Relaxed structures from a DFT study of the aqueous equilibrium [Ru(H2PO4)(H2O)5]²⁺ ⇌ [Ru(HPO4)(H2O)5]⁺ + H⁺; ligand, in any protonation state: phosphate

They can include metastable forms and fragments. Learned potentials proposed many of the starting structures.

A dissolved species (12 H, 9 O, 1 P and 1 Ru atoms, charge +2, doublet), relaxed in B3LYP-D4 in a continuum of water:
23
pbc="F F F"
Ru -0.539 -0.058 0.664
O 0.052 0.869 -1.018
P 1.508 0.874 -1.518
O 2.534 1.3 -0.53
O 1.593 1.796 -2.795
O 1.708 -0.642 -1.999
O 1.303 0.213 1.577
O -1.233 -0.996 2.368
O -2.43 -0.266 -0.171
O -1.145 1.739 1.439
O 0.106 -1.869 -0.056
H 1.942 0.667 0.955
H -0.596 -2.463 -0.377
H -2.555 0.246 -0.991
H -2.182 -1.215 2.394
H -0.632 2.519 1.159
H 0.984 1.58 -3.524
H -2.686 -1.182 -0.385
H -0.747 -1.787 2.662
H 2.618 -0.891 -2.24
H 0.758 -1.772 -0.788
H -2.087 1.96 1.325
H 1.727 -0.621 1.848

A dissolved species (12 H, 9 O, 1 P and 1 Ru atoms, charge +2, doublet), relaxed in B3LYP-D4 in a continuum of water:
23
pbc="F F F"
Ru -0.596 -0.125 0.546
O 0.015 0.922 -1.052
P 1.498 1.15 -1.4
O 2.357 1.673 -0.306
O 1.572 2.121 -2.64
O 1.954 -0.305 -1.894
O 1.119 0.319 1.639
O -1.306 -1.224 2.137
O -2.382 -0.496 -0.467
O -1.466 1.558 1.307
O 0.302 -1.803 -0.214
H 1.748 0.872 1.093
H -0.297 -2.424 -0.666
H -2.377 -0.171 -1.386
H -2.133 -1.723 2.007
H -0.944 2.07 1.952
H 1.061 1.856 -3.427
H -2.632 -1.436 -0.518
H -0.677 -1.82 2.583
H 2.912 -0.423 -2.026
H 1.025 -1.587 -0.848
H -2.368 1.468 1.665
H 1.615 -0.472 1.914

A dissolved species (12 H, 9 O, 1 P and 1 Ru atoms, charge +2, doublet), relaxed in B3LYP-D4 in a continuum of water:
23
pbc="F F F"
Ru -0.307 -0.635 0.316
O 0.353 0.371 -1.285
P 0.641 1.885 -1.277
O -0.442 2.759 -0.758
O 1.018 2.321 -2.746
O 1.974 1.964 -0.392
O 1.479 -0.269 1.252
O -0.887 -1.738 1.953
O -2.087 -0.977 -0.613
O -1.165 1.058 1.184
O 0.514 -2.358 -0.539
H 1.908 0.56 0.938
H 0.021 -3.177 -0.353
H -2.42 -1.893 -0.632
H -1.577 -1.354 2.524
H -0.768 1.296 2.04
H 1.755 1.836 -3.16
H -2.831 -0.396 -0.374
H -1.115 -2.675 1.812
H 2.254 2.86 -0.134
H 0.592 -2.308 -1.508
H -1.049 1.851 0.59
H 2.138 -0.981 1.159

A dissolved species (12 H, 9 O, 1 P and 1 Ru atoms, charge +2, doublet), relaxed in B3LYP-D4 in a continuum of water:
23
pbc="F F F"
Ru -0.324 0.672 -0.308
O 0.757 -0.992 -0.575
P 1.285 -1.873 0.575
O 2.001 -1.14 1.655
O 2.118 -3.054 -0.063
O -0.036 -2.608 1.083
O 1.185 1.781 -1.115
O 0.481 1.036 1.579
O -1.063 0.415 -2.244
O -1.829 -0.446 0.529
O -1.527 2.333 -0.122
H 3.045 -2.842 -0.276
H 0.053 -3.12 1.907
H 0.948 2.426 -1.806
H 1.794 2.222 -0.495
H 1.136 0.316 1.812
H -0.184 1.043 2.289
H -0.736 -0.398 -2.671
H -2.034 0.378 -2.309
H -2.555 -0.681 -0.078
H -1.51 -1.286 0.928
H -1.347 2.936 0.621
H -1.658 2.882 -0.916

A dissolved species (12 H, 9 O, 1 P and 1 Ru atoms, charge +2, doublet), relaxed in B3LYP-D4 in a continuum of water:
23
pbc="F F F"
Ru -0.433 -0.248 0.671
O 0.851 -0.475 -0.83
P 1.633 0.598 -1.61
O 2.985 -0.157 -1.949
O 1.81 1.907 -0.924
O 0.899 0.873 -2.992
O -1.771 -0.132 2.224
O -1.887 0.373 -0.614
O -0.935 -2.265 0.385
O 1.004 -0.855 1.986
O 0.115 1.729 1.053
H 3.628 0.359 -2.468
H 0.734 0.089 -3.545
H -2.448 -0.829 2.29
H -2.21 0.722 2.388
H -2.217 -0.293 -1.245
H -1.701 1.185 -1.122
H -1.885 -2.425 0.245
H -0.486 -2.655 -0.387
H 1.328 -0.186 2.616
H 0.827 -1.671 2.486
H 0.785 2.003 0.357
H -0.627 2.353 0.986

A dissolved species (12 H, 9 O, 1 P and 1 Ru atoms, charge +2, doublet), relaxed in B3LYP-D4 in a continuum of water:
23
pbc="F F F"
Ru -0.741 0.018 0.226
O 1.182 -0.408 0.634
P 2.294 -0.408 -0.429
O 2.552 1.153 -0.674
O 1.974 -1.143 -1.682
O 3.604 -1.008 0.214
O -2.727 0.439 -0.13
O -0.215 1.696 -0.876
O -0.796 1.16 1.937
O -1.263 -1.648 1.345
O -0.659 -1.102 -1.486
H -0.522 2.09 1.844
H -1.013 -1.598 2.286
H 0.299 -1.239 -1.76
H -3.009 0.468 -1.063
H -0.505 1.666 -1.806
H 3.175 1.37 -1.392
H -1.076 -1.979 -1.422
H -3.394 -0.08 0.354
H -2.207 -1.887 1.327
H 0.756 1.85 -0.897
H -1.636 1.157 2.43
H 3.927 -0.566 1.021

A dissolved species (12 H, 9 O, 1 P and 1 Ru atoms, charge +2, doublet), relaxed in B3LYP-D4 in a continuum of water:
23
pbc="F F F"
Ru -0.396 -0.205 0.665
O 0.832 -0.403 -0.883
P 1.59 0.675 -1.687
O 3.069 0.146 -1.896
O 1.638 2.033 -1.086
O 0.914 0.77 -3.12
O -1.681 -0.108 2.266
O -1.87 0.524 -0.54
O -0.968 -2.195 0.319
O 1.061 -0.908 1.907
O 0.226 1.74 1.093
H 3.16 -0.756 -2.252
H 0.769 -0.076 -3.58
H -2.364 -0.798 2.34
H -2.106 0.747 2.459
H -2.202 -0.068 -1.239
H -1.699 1.391 -0.951
H -1.931 -2.328 0.262
H -0.603 -2.553 -0.51
H 1.393 -0.292 2.585
H 0.898 -1.765 2.341
H 0.782 2.062 0.322
H -0.514 2.365 1.187

A dissolved species (12 H, 9 O, 1 P and 1 Ru atoms, charge +2, doublet), relaxed in B3LYP-D4 in a continuum of water:
23
pbc="F F F"
Ru 0.14 -0.519 -0.569
O -1.126 0.529 0.571
P -0.69 1.444 1.733
O -1.997 2.018 2.411
O 0.272 0.836 2.693
O -0.101 2.713 0.97
O 1.616 -0.587 0.903
O -1.332 -0.49 -2.054
O 0.899 1.237 -1.309
O 1.387 -1.543 -1.848
O -0.602 -2.259 0.184
H -2.415 1.431 3.068
H 0.365 3.363 1.527
H 2.449 -0.162 0.637
H 1.299 -0.105 1.72
H -2.225 -0.318 -1.705
H -1.404 -1.31 -2.575
H 0.494 1.53 -2.146
H 0.826 1.99 -0.682
H 0.975 -2.143 -2.496
H 2.142 -2.016 -1.455
H -0.891 -2.938 -0.452
H -0.081 -2.703 0.877

A dissolved species with 12 outer waters (36 H, 21 O, 1 P and 1 Ru atoms, charge +2, doublet), relaxed in B3LYP-D4 in a continuum of water:
59
pbc="F F F"
Ru 0.157 0.576 -0.625
O 1.144 -1.202 -0.368
P 1.883 -1.766 0.856
O 2.39 -0.723 1.811
O 3.087 -2.638 0.355
O 0.845 -2.745 1.548
O 1.851 1.396 -1.414
O 0.727 1.243 1.273
O -0.346 -0.009 -2.57
O -1.52 -0.339 0.059
O -0.777 2.369 -0.871
H 2.893 -3.287 -0.407
H 1.206 -3.255 2.361
H 1.677 1.915 -2.259
H 2.342 1.99 -0.777
H 1.37 0.585 1.66
H -0.027 1.339 1.92
H -0.192 -0.972 -2.718
H -1.295 0.171 -2.813
H -2.414 0.022 -0.201
H -1.553 -0.674 0.996
H -1.492 2.583 -0.207
H -1.079 2.634 -1.785
O 3.179 -1.674 4.265
H 2.798 -1.127 4.969
H 2.912 -1.237 3.421
O -3.814 0.81 -0.596
H -3.635 1.599 -0.031
H -4.644 0.422 -0.279
O -1.423 -1.36 2.513
H -0.636 -1.914 2.314
H -2.136 -1.977 2.738
O -2.676 2.73 0.953
H -2.3 2.294 1.756
H -2.958 3.617 1.224
O -1.356 1.354 2.932
H -1.468 0.379 2.996
H -1.222 1.678 3.836
O -1.447 2.975 -3.364
H -1.933 3.795 -3.541
H -2.082 2.231 -3.496
O -2.864 0.683 -3.157
H -3.346 0.724 -2.297
H -3.419 0.176 -3.768
O 1.805 -3.93 3.627
H 1.12 -4.146 4.279
H 2.307 -3.163 4.009
O 0.351 -2.702 -2.452
H 0.594 -2.296 -1.585
H -0.445 -3.228 -2.276
O 1.313 2.767 -3.603
H 0.331 2.835 -3.641
H 1.567 2.288 -4.407
O 2.903 2.876 0.525
H 2.125 2.624 1.061
H 2.825 3.834 0.395
O 2.616 -4.21 -1.661
H 1.813 -3.829 -2.084
H 2.365 -5.11 -1.4

A dissolved species (11 H, 9 O, 1 P and 1 Ru atoms, charge +1, doublet), relaxed in B3LYP-D4 in a continuum of water:
22
pbc="F F F"
Ru -0.231 -0.838 0.383
O 0.721 0.967 0.819
P 0.7 2.134 -0.156
O -0.629 2.571 -0.671
O 1.416 3.383 0.511
O 1.664 1.635 -1.348
O 1.24 -1.781 1.171
O -1.179 -2.708 0.089
O -1.874 0.193 -0.496
O 0.61 -0.95 -1.505
O -1.198 -0.663 2.201
H -1.62 1.134 -0.697
H 2.309 3.215 0.861
H 1.681 2.212 -2.132
H 1.897 -1.146 1.505
H -1.572 -2.825 -0.793
H -0.571 -3.46 0.205
H -2.249 -0.191 -1.305
H 1.081 -1.777 -1.706
H 1.219 -0.203 -1.698
H -2.034 -1.156 2.28
H -1.381 0.252 2.482

A dissolved species (9 H, 8 O, 1 P and 1 Ru atoms, charge +1, doublet), relaxed in B3LYP-D4 in a continuum of water:
19
pbc="F F F"
Ru 0.185 -0.345 -0.207
O -0.826 1.313 -0.667
P -2.094 0.962 0.22
O -1.757 -0.521 0.538
O -3.409 1.317 -0.355
O -1.843 1.688 1.641
O 0.76 0.482 1.579
O 2.051 0.088 -1.123
O -0.406 -1.257 -1.938
O 1.061 -2.166 0.361
H 2.836 -0.222 -0.638
H -1.31 -1.079 -2.254
H 0.749 -2.547 1.201
H 0.095 1.086 1.973
H 1.619 0.941 1.585
H -2.132 2.616 1.684
H 2.194 1.039 -1.27
H 0.194 -1.17 -2.702
H 2.032 -2.226 0.372

A dissolved species (9 H, 8 O, 1 P and 1 Ru atoms, charge +1, doublet), relaxed in B3LYP-D4 in a continuum of water:
19
pbc="F F F"
Ru 0.189 -0.348 -0.195
O -0.777 1.327 -0.694
P -2.082 0.999 0.145
O -1.776 -0.485 0.489
O -3.369 1.362 -0.486
O -1.882 1.737 1.568
O 0.729 0.476 1.603
O 2.094 0.036 -1.052
O -0.366 -1.251 -1.943
O 1.008 -2.187 0.404
H 2.855 -0.259 -0.522
H -1.255 -1.052 -2.286
H 0.649 -2.568 1.224
H 0.069 1.096 1.981
H 1.598 0.915 1.632
H -2.17 2.666 1.591
H 2.25 0.979 -1.233
H 0.258 -1.179 -2.687
H 1.977 -2.263 0.461

A dissolved species (9 H, 8 O, 1 P and 1 Ru atoms, charge +1, doublet), relaxed in B3LYP-D4 in a continuum of water:
19
pbc="F F F"
Ru 0.005 0.004 0.417
O -1.454 0.875 -0.787
P -0.403 1.462 -1.772
O 0.907 1.184 -0.925
O -0.394 0.366 -2.959
O -0.565 2.836 -2.293
O 0.127 -1.574 -0.883
O -0.172 1.584 1.703
O 1.684 -0.675 1.527
O -1.136 -1.163 1.736
H 0.903 -2.154 -0.787
H -0.912 2.195 1.534
H -2.001 -1.452 1.397
H 1.62 -1.585 1.867
H -0.715 -1.946 2.131
H -0.163 1.387 2.657
H 0.102 0.625 -3.754
H 2.514 -0.645 1.02
H 0.054 -1.324 -1.829

A dissolved species (11 H, 9 O, 1 P and 1 Ru atoms, charge +1, doublet), relaxed in B3LYP-D4 in a continuum of water:
22
pbc="F F F"
Ru 0.208 0.645 -0.212
O -0.417 -1.192 -0.567
P -0.971 -2.073 0.63
O -1.263 -3.507 -0.022
O 0.144 -2.278 1.633
O -2.244 -1.453 1.16
O 1.408 -0.073 1.29
O -1.313 0.987 1.171
O -1.041 1.41 -1.672
O 0.944 2.571 0.097
O 1.673 0.364 -1.685
H -2.051 -3.534 -0.592
H 1.039 -0.992 1.56
H 2.336 -0.199 1.026
H -0.978 1.212 2.056
H -1.838 0.127 1.278
H -0.707 1.362 -2.586
H -1.943 1.043 -1.683
H 1.724 2.837 -0.422
H 1.11 2.839 1.018
H 2.587 0.402 -1.349
H 1.594 -0.5 -2.128

A dissolved species (11 H, 9 O, 1 P and 1 Ru atoms, charge +1, doublet), relaxed in B3LYP-D4 in a continuum of water:
22
pbc="F F F"
Ru 0.033 0.447 0.496
O -0.481 -1.371 -0.072
P -0.696 -1.675 -1.613
O -1.115 -3.219 -1.671
O -1.872 -0.888 -2.136
O 0.629 -1.453 -2.32
O 1.152 -0.436 2.034
O -1.567 0.512 1.804
O -1.185 1.339 -0.948
O 0.639 2.327 1.156
O 1.587 0.387 -0.836
H -0.391 -3.838 -1.476
H 1.135 -1.409 1.986
H 2.095 -0.191 2.04
H -2.334 1.036 1.513
H -1.365 0.784 2.717
H -0.696 1.919 -1.558
H -1.588 0.606 -1.516
H 0.945 2.959 0.481
H 1.279 2.36 1.888
H 2.437 0.139 -0.432
H 1.358 -0.334 -1.536

A dissolved species (11 H, 9 O, 1 P and 1 Ru atoms, charge +1, doublet), relaxed in B3LYP-D4 in a continuum of water:
22
pbc="F F F"
Ru 0.073 0.462 0.441
O -0.448 -1.367 -0.073
P -0.649 -1.725 -1.605
O -1.093 -3.264 -1.608
O -1.801 -0.939 -2.176
O 0.689 -1.553 -2.298
O 1.179 -0.392 2.006
O -1.528 0.598 1.737
O -1.062 1.33 -1.095
O 0.689 2.356 1.036
O 1.644 0.337 -0.872
H -0.38 -3.886 -1.38
H 1.183 -1.365 1.957
H 2.116 -0.129 2.028
H -2.229 1.232 1.499
H -1.308 0.755 2.673
H -1.51 0.584 -1.608
H -1.772 1.905 -0.762
H 0.974 2.973 0.338
H 1.342 2.416 1.755
H 2.477 0.076 -0.443
H 1.414 -0.404 -1.551

A dissolved species (11 H, 9 O, 1 P and 1 Ru atoms, charge +1, doublet), relaxed in B3LYP-D4 in a continuum of water:
22
pbc="F F F"
Ru 0.152 0.437 0.432
O -0.584 -1.306 -0.125
P -0.51 -1.741 -1.648
O -1.156 -3.206 -1.685
O -1.35 -0.763 -2.448
O 0.927 -1.892 -2.081
O 1.313 -0.474 1.872
O -1.396 0.553 1.843
O -0.983 1.331 -1.026
O 0.814 2.308 1.045
O 1.725 0.327 -0.95
H -2.118 -3.224 -1.539
H 2.272 -0.511 1.706
H 1.191 -0.162 2.787
H -2.004 -0.206 1.785
H -1.958 1.344 1.752
H -1.226 0.602 -1.712
H -1.823 1.689 -0.687
H 1.652 2.633 0.671
H 0.832 2.493 2
H 2.601 0.307 -0.528
H 1.63 -0.538 -1.464

A dissolved species (11 H, 9 O, 1 P and 1 Ru atoms, charge +1, doublet), relaxed in B3LYP-D4 in a continuum of water:
22
pbc="F F F"
Ru 0.345 -0.334 0.498
O -1.342 0.615 -0.109
P -1.298 1.506 -1.37
O -0.368 2.671 -1.269
O -0.959 0.547 -2.583
O -2.756 2.052 -1.658
O 1.555 1.305 -0.018
O 0.585 -1.082 -1.286
O -0.86 -1.941 1.118
O 2.02 -1.318 1.25
O 0.08 0.543 2.401
H -0.33 -0.185 -2.262
H -3.443 1.373 -1.78
H 0.999 1.984 -0.495
H 2.265 1.062 -0.636
H 0.329 -2.019 -1.317
H -0.601 -2.803 0.747
H -1.793 -1.821 0.865
H 2.853 -1.172 0.769
H 1.936 -2.279 1.374
H 0.172 -0.042 3.173
H 0.61 1.337 2.588

A dissolved species (11 H, 9 O, 1 P and 1 Ru atoms, charge +1, doublet), relaxed in B3LYP-D4 in a continuum of water:
22
pbc="F F F"
Ru 0.342 -0.385 0.462
O -1.394 0.506 -0.097
P -1.404 1.444 -1.326
O -0.524 2.644 -1.167
O -1.035 0.557 -2.579
O -2.909 1.823 -1.651
O 1.46 1.34 0.031
O 0.608 -1.031 -1.358
O -0.788 -2.073 0.995
O 2.065 -1.329 1.16
O 0.047 0.379 2.408
H -0.363 -0.152 -2.293
H -3.237 2.615 -1.189
H 0.866 2.005 -0.425
H 2.191 1.168 -0.586
H 0.413 -1.98 -1.428
H -0.33 -2.921 0.852
H -1.622 -2.139 0.497
H 2.885 -1.133 0.674
H 2.017 -2.297 1.242
H 0.183 -0.237 3.148
H 0.529 1.195 2.63

A dissolved species (11 H, 9 O, 1 P and 1 Ru atoms, charge +1, doublet), relaxed in B3LYP-D4 in a continuum of water:
22
pbc="F F F"
Ru 0.327 -0.328 0.537
O -1.334 0.655 -0.098
P -1.306 1.388 -1.455
O -0.232 2.419 -1.575
O -1.226 0.265 -2.574
O -2.708 2.083 -1.691
O 1.577 1.276 0.028
O 0.549 -1.152 -1.212
O -0.966 -1.89 1.101
O 1.99 -1.309 1.325
O 0.022 0.54 2.439
H -0.577 -0.438 -2.262
H -3.48 1.488 -1.681
H 1.082 1.851 -0.623
H 2.396 0.999 -0.419
H 1.4 -0.899 -1.609
H -0.731 -2.746 0.701
H -1.879 -1.712 0.81
H 2.847 -1.07 0.93
H 1.954 -2.281 1.338
H -0.519 0.034 3.069
H 0.815 0.829 2.922

A dissolved species with 12 outer waters (35 H, 21 O, 1 P and 1 Ru atoms, charge +1, doublet), relaxed in B3LYP-D4 in a continuum of water:
58
pbc="F F F"
Ru 0.787 0.269 0.7
O -0.697 1.328 -0.231
P -0.49 1.86 -1.659
O 0.664 2.809 -1.807
O -0.299 0.584 -2.6
O -1.828 2.528 -2.131
O 2.131 1.831 0.357
O 1.24 -0.65 -0.995
O -0.648 -1.216 1.098
O 2.322 -0.744 1.696
O 0.228 1.216 2.478
H 0.34 -0.052 -2.103
H -2.651 1.955 -1.938
H 1.884 2.305 -0.471
H 3.066 1.511 0.288
H 2.169 -0.528 -1.29
H -0.47 -2.026 0.556
H -1.578 -0.919 0.886
H 3.2 -0.515 1.302
H 2.223 -1.748 1.726
H -0.75 1.145 2.688
H 0.727 0.888 3.269
O 1.68 -0.108 4.316
H 2.276 0.221 5.006
H 2.243 -0.36 3.554
O -3.762 0.887 -1.606
H -4.698 1.152 -1.791
H -3.52 0.179 -2.255
O 3.752 -0.155 -2.158
H 4.121 -0.762 -2.815
H 3.465 0.66 -2.651
O -3.16 -0.381 0.738
H -3.418 0.099 -0.092
H -3.85 -1.045 0.89
O 1.842 -3.311 1.916
H 1.338 -3.464 1.088
H 1.154 -3.148 2.601
O -2.589 -0.904 -3.286
H -1.736 -0.46 -3.087
H -2.506 -1.79 -2.903
O -2.382 1.121 2.913
H -2.625 0.628 3.712
H -2.75 0.595 2.163
O -0.12 -2.267 3.669
H -0.437 -1.834 2.848
H 0.444 -1.586 4.087
O -6.337 1.695 -2.019
H -6.448 2.207 -2.836
H -6.972 0.966 -2.1
O 2.792 2.067 -3.362
H 2.017 2.365 -2.823
H 3.397 2.823 -3.377
O 4.385 0.384 0.372
H 5.298 0.613 0.599
H 4.37 0.13 -0.586
O 0.404 -3.125 -0.476
H -0.029 -3.618 -1.188
H 0.793 -2.303 -0.879

A dissolved species with 12 outer waters (35 H, 21 O, 1 P and 1 Ru atoms, charge +1, doublet), relaxed in B3LYP-D4 in a continuum of water:
58
pbc="F F F"
Ru 0 1.3 -0.079
O -0.926 -0.464 -0.484
P -1.457 -0.681 -1.967
O -2.029 -2.153 -2.002
O -2.609 0.269 -2.218
O -0.279 -0.528 -2.927
O 0.989 0.444 1.538
O -1.507 1.967 1.124
O -1.004 2.32 -1.61
O 0.975 3.044 0.291
O 1.503 0.656 -1.355
H -1.338 -2.902 -1.962
H 0.41 -0.094 2.155
H 1.744 -0.126 1.263
H -2.418 1.626 0.863
H -1.358 1.898 2.106
H -0.453 2.401 -2.434
H -1.784 1.772 -1.892
H 1.538 3.382 -0.46
H 1.345 3.197 1.207
H 2.123 0.023 -0.905
H 1.031 0.138 -2.065
O 1.496 3.358 2.865
H 0.761 2.813 3.226
H 2.305 2.956 3.216
O 2.798 -1.079 0.197
H 3.702 -1.413 0.291
H 2.178 -1.854 0.221
O 0.671 -2.699 0.359
H 0.566 -2.953 1.303
H 0.081 -1.93 0.206
O -0.757 1.857 3.685
H -1.332 2.17 4.4
H -0.673 0.884 3.805
O -2.62 -1.286 1.483
H -2.873 -2.212 1.354
H -2.005 -1.073 0.737
O -0.219 -4.017 -1.865
H 0.165 -3.716 -1.008
H 0.405 -3.664 -2.545
O -0.578 -0.853 3.244
H -0.145 -1.727 3.362
H -1.384 -1.046 2.703
O 1.266 -2.614 -3.718
H 2.172 -2.422 -3.431
H 0.738 -1.819 -3.452
O -3.783 0.965 0.225
H -3.46 0.731 -0.679
H -3.712 0.12 0.715
O 0.489 2.074 -3.811
H 0.116 2.409 -4.641
H 0.228 1.127 -3.759
O 2.133 3.759 -2.005
H 1.689 3.163 -2.642
H 3.078 3.565 -2.102
O 0.563 -3.375 3.076
H 0.004 -4.12 3.349
H 1.439 -3.568 3.446
